Relaxed structures: amorphous SiO2/HfO2 with an oxide layer of 50% Al and 50% Te

Each slab has the added oxide between SiO2 below and HfO2 above. Learned potentials melted, quenched and relaxed it. DFT then relaxed only its middle, for up to 12 steps.

A slab (Al4Hf24O110Si24Te4), relaxed in r2SCAN:
166
Lattice="10.5 0 0 0 10.5 0 0 0 29" pbc="T T F"
O 7.487 4.775 5.159
O 4.785 4.361 5.268
O 6.222 2.207 5.431
O 2.153 3.563 5.628
O 9.976 4.324 5.593
O 9.567 6.902 5.624
Si 6.265 3.812 5.717
O 1.538 8.068 5.844
O 0.274 1.742 5.918
Si 8.825 5.439 5.922
O 9.984 9.557 6.013
O 6.051 10.086 5.991
O 8.296 1.01 6.085
Si 0.625 3.317 6.162
Si 3.409 4.463 6.151
O 2.889 5.972 6.173
O 4.306 8.141 6.248
Si 6.728 1.001 6.415
Si 10.488 8.053 6.362
Si 9.77 0.587 6.506
Si 2.859 7.511 6.613
Si 5.507 8.925 6.994
O 6.395 3.799 7.338
O 8.242 5.737 7.408
O 6.797 7.999 7.432
O 0.604 3.731 7.717
O 3.838 4.085 7.685
O 6.477 1.127 8.043
O 0.049 7.833 8.014
O 9.853 0.628 8.113
Si 7.15 6.618 8.226
O 2.609 7.785 8.197
Si 5.287 4.387 8.347
O 4.895 9.647 8.313
O 5.663 5.964 8.413
Si 1.26 8.153 9.041
Si 5.611 0.311 9.164
Si 1.05 3.49 9.24
O 1.437 1.889 9.319
Si 0.375 0.655 9.378
O 1.132 9.733 9.501
O 5.368 3.567 9.725
O 7.705 6.75 9.747
O 1.988 4.612 9.929
O 10.181 3.663 10.045
O 4.32 0.754 10.082
O 7.867 2.729 10.198
O 6.724 0.016 10.322
O 1.153 7.164 10.286
O 9.912 1.07 10.738
Si 6.523 3.387 10.837
Si 9.295 2.704 10.941
Si 1.763 5.844 11.011
O 3.666 8.804 11.163
Si 7.156 6.404 11.262
O 5.754 7.207 11.403
Si 3.88 10.394 11.411
O 6.824 4.819 11.45
O 3.265 6.215 11.492
Si 6.542 0.63 11.83
O 6.13 2.229 11.895
Si 4.236 7.449 11.891
O 2.56 0.542 12.031
O 9.992 8.922 12.034
O 0.7 5.56 12.218
Al 9.6 0.057 12.351
O 8.246 6.72 12.377
O 5.179 10.459 12.443
O 9.377 3.158 12.456
O 7.904 0.428 12.643
O 1.6 2.906 12.767
Al 0.313 4.038 13.135
Si 1.726 1.374 13.166
Hf 9.838 7.498 13.27
O 0.289 0.687 13.428
O 4.228 7.634 13.493
O 5.076 2.442 14.41
O 5.487 5.393 14.409
O 1.117 7.748 14.398
O 2.536 1.116 14.577
Te 6.95 2.443 14.749
O 8.909 8.509 14.702
O 0.095 4.524 14.762
Si 4.898 6.881 14.772
Te 4.139 0.364 15.208
O 6.054 7.858 15.35
O 7.071 0.722 15.551
O 2.72 3.712 15.6
Hf 4.533 4.197 15.716
Te 1.205 9.029 15.739
O 3.115 9.295 15.732
O 3.753 6.388 15.844
Hf 7.514 9.041 16.029
Al 1.101 4.155 16.119
O 6.397 3.101 16.416
O 4.11 1.266 16.857
O 1.522 7.903 17.233
O 0.396 3.079 17.343
O 5.875 9.793 17.404
O 1.599 5.22 17.49
O 7.981 7.829 17.497
O 8.606 10.31 17.532
O 4.844 4.922 17.649
O 1.412 0.567 17.651
O 8.119 5.134 17.727
Hf 6.676 1.153 17.809
Hf 3.102 6.5 17.859
O 4.895 7.464 18.056
Hf 10.101 1.338 18.193
O 8.267 2.304 18.18
Hf 6.67 6.377 18.2
Al 2.966 1.123 18.252
O 5.598 2.222 18.984
O 2.917 2.724 18.981
Hf 1.23 4.01 19.154
Hf 8.46 9.011 19.249
Hf 5.126 9.083 19.229
Hf 8.557 4.013 19.25
Te 1.288 8.921 19.298
Hf 4.658 3.836 19.361
O 10.204 7.904 19.441
O 2.805 7.776 19.485
O 3.541 10.472 19.478
O 10.29 2.631 19.696
O 3.069 5.215 19.673
O 10.147 5.177 19.746
O 6.794 7.798 19.692
O 6.769 10.43 19.665
O 6.576 4.983 19.75
O 9.961 10.495 19.759
O 1.395 4.028 21.39
O 4.897 4.025 21.388
O 8.392 4.027 21.387
O 1.399 9.278 21.394
O 4.893 9.276 21.387
O 8.394 9.276 21.39
O 1.395 1.306 21.586
O 4.893 1.305 21.587
O 8.394 1.303 21.584
O 1.396 6.556 21.584
O 4.895 6.554 21.582
O 8.396 6.555 21.584
Hf 3.144 0.191 21.875
Hf 6.643 0.192 21.872
Hf 10.145 0.193 21.875
Hf 3.145 5.442 21.87
Hf 6.644 5.442 21.871
Hf 10.144 5.443 21.872
Hf 1.395 2.779 22.974
Hf 4.894 2.779 22.975
Hf 8.393 2.78 22.972
Hf 1.397 8.027 22.976
Hf 4.895 8.028 22.972
Hf 8.395 8.028 22.975
O 3.146 4.074 23.346
O 6.645 4.076 23.348
O 10.142 4.075 23.345
O 6.642 9.325 23.347
O 10.144 9.324 23.35
O 3.143 1.632 23.401
O 6.645 1.633 23.397
O 10.144 1.634 23.399
O 3.146 6.881 23.397
O 6.645 6.883 23.396
O 10.146 6.882 23.398
O 3.148 9.323 23.352

A slab (Al4Hf24O110Si24Te4), relaxed in r2SCAN:
166
Lattice="10.5 0 0 0 10.5 0 0 0 29" pbc="T T F"
O 8.751 1.072 5.088
O 0.899 1.515 5.205
O 9.747 3.645 5.295
O 7.981 8.925 5.365
O 6.188 0.344 5.565
O 3.649 1.097 5.62
O 9.071 6.394 5.572
Si 9.928 2.061 5.675
Si 7.746 10.481 5.805
O 7.373 4.471 5.944
Si 8.949 4.845 6.077
Si 2.13 1.106 6.203
Si 8.864 7.868 6.247
O 10.311 8.581 6.326
Si 5.07 1.144 6.418
O 5.533 2.681 6.584
O 1.906 10.106 6.78
Si 6.373 3.944 7.095
O 9.815 1.931 7.304
O 2.064 2.247 7.336
O 8.029 0.079 7.411
O 5.334 5.141 7.436
Si 0.784 9.171 7.463
O 9.45 4.824 7.634
O 8.181 7.773 7.732
O 4.922 0.519 7.918
O 1.421 7.861 8.148
Si 9.256 0.728 8.243
O 7.304 3.575 8.388
O 10.433 10.126 8.475
O 3.167 4.187 8.585
Si 4.35 5.271 8.704
Si 2.384 2.801 8.8
O 3.718 6.763 8.784
Si 8.487 4.574 8.932
Si 4.111 0.286 9.295
Si 7.978 7.546 9.335
Si 2.642 7.866 9.251
O 3.376 9.324 9.361
O 3.022 1.47 9.476
O 7.822 5.949 9.456
O 8.701 1.276 9.598
O 1.085 3.178 9.612
O 5.085 4.907 10.131
O 9.294 4.061 10.21
O 9.255 8.148 10.165
O 6.696 8.168 10.186
O 5.121 0.512 10.55
O 1.971 7.444 10.666
Si 0.117 3.406 10.843
Si 8.839 1.344 11.193
O 4.141 2.762 11.418
Si 4.592 4.301 11.544
O 10.269 2.015 11.573
O 7.664 2.274 11.662
Si 9.279 8.799 11.669
Si 6.517 8.061 11.829
O 8.916 10.354 11.756
Si 4.654 1.302 11.908
O 0.763 4.322 11.967
O 3.295 5.084 12.07
Si 1.613 7.724 12.219
O 5.965 6.671 12.33
O 0.241 8.574 12.314
O 8.025 8.153 12.484
O 5.488 9.15 12.494
O 3.472 0.38 12.567
O 5.735 4.25 12.755
Si 1.915 4.931 12.893
O 2.933 8.377 12.866
Al 6.797 2.791 13.014
O 5.649 1.504 13.148
O 1.401 6.428 13.162
Si 4.044 9.485 13.156
Al 5.861 5.769 13.772
O 2.087 4.016 14.235
O 7.709 3.34 14.316
O 4.347 6.038 14.559
O 4.14 9.484 14.799
O 7.145 6.017 15.118
Te 0.72 2.956 15.173
O 10.161 4.478 15.442
O 9.39 10.316 15.47
O 1.704 8.191 15.579
Hf 3.516 7.391 15.674
O 1.71 0.447 15.887
Al 3.424 0.111 15.958
Te 7.955 0.874 16.043
Hf 8.226 4.215 15.992
Te 7.301 7.815 16.047
O 4.204 1.666 16.239
Te 4.615 3.494 16.264
O 9.307 7.739 16.454
Hf 0.433 9.351 16.453
O 9 2.331 16.593
O 5.297 7.767 16.567
O 6.414 3.303 16.696
O 1.622 3.004 16.794
O 3.227 6.504 17.413
O 3.346 10.055 17.622
O 7.638 10.484 17.666
O 7.259 7.213 17.812
O 8.287 5.009 17.854
O 0.366 0.235 18.044
O 4.166 4.101 17.98
Hf 2.072 1.381 18.111
O 0.549 5.667 18.225
Hf 9.36 6.824 18.384
O 0.749 8.151 18.385
Hf 5.05 7.045 18.604
Al 2.022 6.809 18.732
O 3.905 1.545 19.045
O 5.78 8.755 19.239
O 3.385 7.96 19.404
O 1.878 2.932 19.471
O 8.961 8.487 19.516
Hf 7.445 9.933 19.649
Hf 4.079 9.957 19.586
O 9.287 3.219 19.726
Hf 0.463 4.306 19.727
Hf 7.636 4.254 19.699
Hf 0.189 9.683 19.743
Hf 4.141 3.344 19.847
O 6.038 3.102 19.881
O 5.796 5.802 19.971
O 2.068 0.132 20.051
O 9.178 0.428 20.195
O 5.804 0.451 20.245
O 2.118 5.713 20.172
O 9.18 5.794 20.18
O 0.474 4.516 21.802
O 3.966 4.508 21.799
O 7.467 4.509 21.797
O 0.467 9.765 21.797
O 3.968 9.76 21.794
O 7.472 9.759 21.795
O 0.469 1.793 21.988
O 3.969 1.786 21.991
O 7.471 1.786 21.991
O 0.471 7.041 21.99
O 3.969 7.035 21.993
O 7.471 7.035 21.991
Hf 2.217 0.674 22.277
Hf 5.719 0.672 22.278
Hf 9.221 0.673 22.28
Hf 2.219 5.922 22.285
Hf 5.719 5.922 22.282
Hf 9.221 5.924 22.281
Hf 0.47 3.259 23.383
Hf 3.968 3.257 23.382
Hf 7.47 3.257 23.38
Hf 0.47 8.511 23.381
Hf 3.97 8.509 23.379
Hf 7.471 8.508 23.38
O 2.218 9.803 23.749
O 2.217 2.109 23.806
O 5.72 2.109 23.805
O 9.221 2.11 23.808
O 2.22 4.552 23.762
O 5.718 4.55 23.755
O 9.217 4.551 23.752
O 2.22 7.362 23.809
O 5.72 7.36 23.805
O 9.221 7.36 23.808
O 5.719 9.801 23.751
O 9.218 9.802 23.755

A slab (Al4Hf24O110Si24Te4), relaxed in r2SCAN:
166
Lattice="10.5 0 0 0 10.5 0 0 0 30" pbc="T T F"
O 8.5 3.417 5.192
O 6.526 1.433 5.71
Si 7.221 2.867 6.111
O 3.839 0.305 6.28
O 5.876 3.805 6.324
Si 9.366 3.855 6.581
Si 5.399 0.698 6.676
O 9.153 5.465 6.734
O 0.466 3.497 6.801
O 6.089 9.77 6.944
O 1.533 9.385 7.131
Si 2.679 0.043 7.427
O 3.312 3.668 7.424
O 8.234 2.994 7.463
O 7.688 7.738 7.522
Si 4.943 3.433 7.635
O 1.906 1.447 7.659
Si 1.785 3.06 7.726
O 5.182 1.82 7.867
Si 8.811 6.591 7.854
O 10.291 7.312 8.047
Si 6.584 8.789 8.111
Si 1.046 8.331 8.31
O 5.242 8.067 8.734
O 5.672 4.279 8.815
O 2.461 7.602 8.753
O 3.459 9.999 8.773
O 8.081 5.749 9.052
O 1.367 3.552 9.223
O 7.314 9.8 9.16
Si 3.756 8.474 9.305
O 0.505 9.265 9.524
Si 6.813 4.98 9.735
O 7.837 1.455 10.34
Si 7.722 10.347 10.585
O 6.061 6.054 10.718
O 5.149 2.392 10.805
Si 1.302 3.657 10.834
O 7.343 3.883 10.819
O 3.907 8.595 10.943
Si 6.766 2.391 11.112
Si 0.064 9.156 11.067
O 9.005 9.554 11.145
O 2.869 3.767 11.269
O 0.435 4.978 11.273
O 0.346 7.625 11.535
O 0.645 2.355 11.56
O 6.485 10.207 11.581
O 2.937 1.224 11.826
Si 3.841 2.563 11.773
O 0.886 10.174 11.975
Si 0.483 6.224 12.316
Si 1.405 1.143 12.403
Si 4.517 8.774 12.464
Te 6.313 6.06 12.627
O 6.798 1.93 12.671
O 5.911 7.907 12.655
O 4.467 5.668 12.818
Si 6.354 0.372 13.142
O 1.855 5.997 13.13
O 4.282 2.906 13.275
O 4.84 10.169 13.254
O 9.791 6.228 13.437
O 3.447 8.028 13.459
Si 3.291 6.438 13.666
O 7.661 10.203 13.803
O 1.242 1.317 13.97
O 6.507 4.181 13.955
Si 5.469 2.994 14.36
O 5.865 1.396 14.756
Te 8.797 3.704 14.902
Si 9.514 6.809 14.963
O 8.486 8.049 14.964
O 3.488 6.032 15.222
Si 8.308 9.686 15.195
Al 0.423 1.206 15.509
O 9.676 10.463 15.497
O 10.249 2.876 15.729
O 8.876 5.462 15.703
O 4.791 3.431 15.772
O 0.317 7.234 15.754
O 7.635 3.136 16.228
Al 5.864 0.574 16.341
O 7.173 9.948 16.314
Te 3.564 4.674 16.578
O 1.395 1.023 16.958
O 4.439 10.3 17.094
Al 0.982 7.345 17.317
O 4.985 5.563 17.408
O 2.017 8.762 17.478
O 1.981 5.903 17.562
Te 4.038 8.425 17.585
O 5.991 1.605 17.796
Al 7.199 2.876 17.859
Hf 1.76 0.274 18.647
O 5.621 8.697 18.773
O 0.039 7.057 18.869
O 8.336 2.236 19.022
O 6.914 4.207 19.031
O 7.208 6.757 19.21
O 3.64 6.936 19.241
O 3.436 9.522 19.212
O 0.046 9.68 19.168
Hf 5.223 0.272 19.279
O 3.659 4.358 19.349
O 0.117 4.533 19.363
Hf 1.942 5.532 19.544
Hf 5.41 5.693 19.472
O 3.337 1.461 19.55
Hf 8.957 5.845 19.57
O 7.261 10.213 19.62
Hf 9.104 0.499 19.818
O 0.541 1.571 19.76
O 5.619 1.845 20.621
Hf 6.982 8.364 20.599
Hf 0.211 8.35 20.748
Hf 3.837 2.965 20.761
Hf 7.252 2.998 20.791
Hf 0.01 3.122 20.802
Hf 3.611 8.251 20.851
O 1.792 6.96 20.952
O 5.405 7.081 21.028
O 8.974 7.161 20.971
O 1.912 3.986 21.183
O 5.466 4.341 21.198
O 8.795 4.455 21.157
O 5.252 9.64 21.211
O 1.883 9.527 21.266
O 9.033 9.601 21.294
O 8.893 1.84 21.357
O 0.147 3.186 22.902
O 3.644 3.178 22.904
O 7.141 3.182 22.907
O 0.145 8.435 22.903
O 3.646 8.43 22.895
O 7.146 8.434 22.899
O 0.147 0.462 23.089
O 3.647 0.457 23.097
O 7.147 0.461 23.092
O 0.144 5.713 23.1
O 3.645 5.704 23.091
O 7.147 5.709 23.094
Hf 1.892 4.594 23.386
Hf 5.395 4.589 23.385
Hf 8.896 4.596 23.387
Hf 1.896 9.844 23.381
Hf 5.397 9.843 23.381
Hf 8.897 9.845 23.382
Hf 0.147 1.929 24.484
Hf 3.646 1.927 24.488
Hf 7.147 1.927 24.487
Hf 0.146 7.183 24.488
Hf 3.647 7.177 24.479
Hf 7.147 7.18 24.482
O 1.895 0.779 24.91
O 5.399 0.78 24.909
O 8.897 0.779 24.91
O 1.892 3.221 24.86
O 5.391 3.222 24.864
O 8.898 3.221 24.858
O 1.898 6.032 24.911
O 5.396 6.031 24.905
O 8.894 6.032 24.916
O 1.898 8.473 24.854
O 5.395 8.472 24.853
O 8.895 8.474 24.855

A slab (Al4Hf24O110Si24Te4), relaxed in r2SCAN:
166
Lattice="10.5 0 0 0 10.5 0 0 0 29" pbc="T T F"
O 8.848 3.365 5.147
O 1.021 2.878 5.167
O 9.662 0.844 5.297
O 3.728 3.622 5.332
O 8.934 8.699 5.294
O 1.872 5.429 5.354
O 8.555 5.945 5.376
O 5.6 1.878 5.635
O 6.349 4.383 5.628
Si 10.038 2.383 5.687
Si 2.183 3.877 5.762
Si 7.954 4.515 5.893
O 3.03 7.819 5.981
Si 8.817 10.15 6.029
Si 5.149 3.364 6.08
Si 9.135 7.288 6.096
O 4.617 9.996 6.149
O 7.244 10.468 6.146
Si 1.817 6.752 6.309
O 0.26 7.228 6.273
Si 5.798 0.552 6.525
Si 4.233 8.568 6.816
O 5.679 7.827 7.011
O 10.024 2.492 7.314
O 2.139 3.711 7.383
O 8.171 4.303 7.508
O 8.223 7.359 7.455
O 9.385 9.998 7.53
O 4.959 3.397 7.708
O 2.187 6.271 7.82
O 5.723 0.973 8.107
Si 6.803 7.678 8.18
Si 9.48 3.697 8.256
O 3.749 8.803 8.33
O 1.15 9.013 8.327
O 0.044 4.913 8.359
Si 1.66 4.864 8.415
Si 10.202 9.527 8.811
Si 5.303 2.338 8.908
O 6.268 6.506 9.181
Si 2.455 8.817 9.249
O 7.065 8.945 9.216
O 9.316 3.147 9.748
O 9.505 8.336 9.704
O 10.346 0.279 9.827
O 6.518 2.917 9.828
O 2.18 4.596 9.897
O 4.081 2.091 9.974
O 2.329 7.504 10.183
O 2.605 10.057 10.26
Si 8.102 8.676 10.479
Si 6.103 6.557 10.803
O 4.689 7.163 11.31
O 7.365 7.49 11.326
Si 9.999 0.237 11.418
Si 9.517 3.203 11.35
Si 6.537 3.517 11.355
O 6.097 5.066 11.365
Si 1.87 4.502 11.48
O 8.566 9.892 11.484
Si 3.924 2.193 11.613
Si 3.097 7.259 11.588
O 0.273 4.203 11.732
O 9.841 1.741 11.93
O 8.052 3.56 11.944
Si 2.425 10.065 11.865
O 2.795 3.296 12.021
O 5.394 2.659 12.153
O 2.394 5.899 12.178
O 0.825 10.174 12.197
O 3.374 0.812 12.3
O 2.887 8.616 12.481
O 9.284 9.832 14.269
O 7.129 1.258 14.565
Te 7.444 9.943 14.599
O 7.318 5.027 15.06
O 0.418 1.577 15.249
Te 0.555 10.201 15.373
Te 2.751 4.745 15.489
O 4.587 4.925 15.459
Te 9.109 5.084 15.593
O 4.606 1.236 15.693
Al 6.202 1.349 16.295
Al 6.087 4.611 16.275
O 2.276 6.203 16.497
O 7.146 10.188 16.471
O 2.207 0.01 16.611
Al 3.221 1.466 16.596
O 2.602 3.179 16.609
O 9.293 3.455 16.573
O 6.614 3.011 16.682
O 8.771 6.459 16.773
O 9.96 10.409 16.849
Al 10.032 1.796 16.9
O 6.263 5.192 17.946
O 6.134 1.142 18.219
O 0.758 1.911 18.188
O 8.733 1.511 18.268
O 1.092 8.316 18.319
O 3.404 1.419 18.4
O 1.011 4.884 18.446
O 6.344 8.356 18.388
O 3.551 4.88 18.52
O 3.59 8.334 18.453
O 8.82 8.443 18.497
Hf 7.534 3.202 18.565
Hf 2.315 9.921 18.631
Hf 2.259 6.61 18.68
Hf 7.654 6.723 18.659
Hf 7.486 10.047 18.672
O 8.635 4.852 18.755
Hf 2.205 3.273 18.866
Hf 4.904 1.339 19.898
Hf 10.121 1.474 19.945
O 6.042 3.181 19.885
Hf 4.948 4.947 19.927
Hf 4.99 8.344 19.934
Hf 10.222 8.432 19.905
Hf 10.192 4.927 20.005
O 0.837 10.254 19.966
O 6.137 6.576 20.142
O 0.849 6.67 20.185
O 6.102 10.13 20.2
O 3.571 10.155 20.323
O 8.809 10.247 20.329
O 8.754 3.015 20.389
O 3.579 3.093 20.413
O 0.835 3.166 20.363
O 3.571 6.641 20.381
O 8.844 6.723 20.384
O 9.961 1.401 22.045
O 9.962 4.896 22.049
O 9.962 8.401 22.047
O 4.714 1.403 22.065
O 4.712 4.902 22.064
O 4.715 8.398 22.063
O 7.433 1.397 22.249
O 7.433 4.898 22.242
O 7.434 8.397 22.239
O 2.186 1.4 22.252
O 2.188 4.896 22.255
O 2.189 8.401 22.254
Hf 8.551 3.148 22.527
Hf 3.305 6.649 22.547
Hf 8.552 6.647 22.527
Hf 8.55 10.147 22.526
Hf 3.303 10.15 22.547
Hf 3.304 3.147 22.55
Hf 0.71 1.397 23.635
Hf 5.969 1.396 23.646
Hf 0.714 4.895 23.637
Hf 5.969 4.897 23.644
Hf 0.713 8.398 23.635
Hf 5.971 8.395 23.642
O 9.919 3.147 24.002
O 4.675 3.151 24.024
O 4.673 6.649 24.023
O 9.92 6.648 24.001
O 4.673 10.15 24.018
O 9.918 10.153 24
O 1.861 3.145 24.071
O 7.117 3.148 24.06
O 1.86 6.648 24.064
O 7.118 6.647 24.058
O 1.859 10.148 24.068
O 7.117 10.142 24.06

A slab (Al4Hf24O110Si24Te4), relaxed in r2SCAN:
166
Lattice="10.5 0 0 0 10.5 0 0 0 29" pbc="T T F"
O 0.058 4.29 5.038
O 0.013 8.662 5.03
O 9.067 2.102 5.146
O 8.322 10.027 5.109
O 1.52 6.485 5.281
O 8.272 7.332 5.304
O 6.614 1.457 5.428
O 2.605 4.09 5.403
O 2.578 8.879 5.37
O 8.034 4.657 5.5
Si 9.26 3.594 5.707
Si 9.034 8.709 5.679
Si 8.101 0.973 5.782
Si 1.323 4.971 5.777
Si 1.286 8.006 5.758
O 4.821 10.1 5.793
O 4.25 2.17 5.887
O 4.728 7.453 5.924
O 4.949 4.838 6.226
Si 3.943 8.838 6.22
Si 5.319 1.043 6.283
Si 3.852 3.66 6.315
Si 8.076 6.075 6.307
Si 5.199 6.271 6.93
O 6.773 6.34 7.191
O 9.481 3.463 7.324
O 9.126 8.83 7.304
O 8.233 0.871 7.405
O 1.112 4.947 7.406
O 9.29 6.03 7.389
O 1.049 8.034 7.371
O 3.565 8.89 7.799
O 5.707 0.946 7.873
O 3.523 3.583 7.875
Si 10.117 4.784 8.028
Si 10.39 8.672 8.306
O 4.507 6.543 8.377
Si 7.152 0.854 8.624
O 1.491 1.993 8.652
O 0.557 10.049 8.839
Si 3.504 7.67 8.964
Si 2.793 2.941 9.134
O 9.927 4.614 9.547
O 2.137 6.825 9.459
O 7.179 10.026 9.481
O 7.701 2.097 9.566
Si 1.022 0.806 9.72
O 9.707 8.027 9.688
O 3.935 2.114 9.974
O 2.285 4.16 10.065
O 4.096 8.198 10.377
O 10.206 1.353 10.552
Si 2.023 5.647 10.626
O 2.311 0.376 10.694
Si 8.714 1.981 10.86
Si 3.846 0.937 11.107
Si 9.608 4.936 11.071
Si 8.934 7.835 11.145
Si 6.884 10.145 11.076
O 5.28 0.058 11.174
O 8.63 6.212 11.264
O 8.986 3.476 11.549
O 0.617 5.477 11.488
O 7.549 8.702 11.482
O 7.854 0.845 11.723
O 3.139 6.08 11.702
Si 3.957 7.51 11.86
O 5.43 6.964 12.366
O 9.929 8.246 12.362
O 3.793 1.602 12.583
O 3.297 8.432 12.947
Te 5.406 5.719 13.822
Te 9.849 9.638 13.771
O 1.125 9.379 14.012
O 7.228 5.806 14.057
Te 0.556 4.942 14.346
Te 4.163 1.965 14.432
O 1.879 6.202 14.594
O 1.563 3.43 14.718
O 7.859 3.106 14.811
Hf 2.493 8.127 14.83
O 5.518 0.784 14.864
O 2.653 1.057 14.996
O 10.182 1.255 15.124
O 4.574 6.863 15.055
O 9.251 8.459 15.13
Al 1.197 1.936 15.815
Hf 7.929 4.794 15.771
O 3.963 9.107 15.81
O 10.011 5.304 15.901
O 7.601 10.268 15.988
Hf 8.515 1.685 16.091
O 6.952 7.632 16.136
Si 8.122 8.726 16.357
Al 5.196 7.889 16.521
O 6.194 4.923 16.612
O 1.59 8.645 16.601
Al 5.883 0.327 16.663
Al 2.928 10.184 16.892
O 1.544 0.756 17.136
O 4.235 1.016 17.176
O 0.804 3.102 17.2
O 8.636 3.483 17.193
O 6.708 1.7 17.514
O 5.71 9.303 17.601
O 1.432 6.065 17.757
O 8.846 8.602 17.79
O 9.358 1.104 17.949
O 4.549 6.764 17.875
Hf 10.379 4.684 18.078
O 8.423 5.805 18.287
O 3.179 9.283 18.426
Hf 6.19 5.495 18.476
Hf 1.348 8.4 18.639
O 4.487 4.071 18.697
Hf 0.736 1.606 18.787
Hf 4.516 1.967 18.897
Hf 2.969 5.557 18.855
Hf 8.107 2.315 18.971
O 9.8 3.28 19.401
O 2.746 1.663 19.482
O 6.454 7.336 19.454
Hf 8.564 7.519 19.508
Hf 4.849 8.931 19.456
O 1.723 4.188 19.607
O 0.862 10.157 19.559
O 6.842 3.855 19.671
O 5.566 0.361 19.751
O 0.001 7.371 19.797
O 2.563 7.122 20.005
O 8.118 1.414 20.771
O 0.323 1.795 21
O 3.362 9.573 21
O 8.213 6.224 21.188
O 8.385 9.055 21.244
O 10.495 5.188 21.26
O 4.796 5.438 21.304
O 5.701 8.812 21.385
Hf 1.304 3.607 21.55
Hf 1.59 0.262 21.585
Hf 6.288 3.92 21.571
Hf 6.73 0.158 21.653
O 5.593 1.998 21.726
Hf 1.196 6.869 21.807
O 0.738 8.838 21.922
O 2.617 2.158 22.077
Hf 6.868 7.341 22.333
Hf 9.288 1.843 22.495
O 7.921 3.338 22.617
O 2.232 5.064 22.556
Hf 9.076 5.151 22.713
Hf 4.076 8.978 22.788
O 6.798 5.414 23.019
O 2.779 7.391 23.014
Hf 9.461 9.121 22.954
O 0.108 0.393 23.106
O 10.384 3.531 23.138
Hf 4.086 5.651 23.119
O 8.11 0.299 23.161
Hf 4.203 1.748 23.159
O 10.159 6.811 23.199
O 2.881 0.04 23.318
O 5.394 0.059 23.279
O 4.534 3.698 23.633
O 5.165 7.364 23.552
O 7.927 8.099 23.726
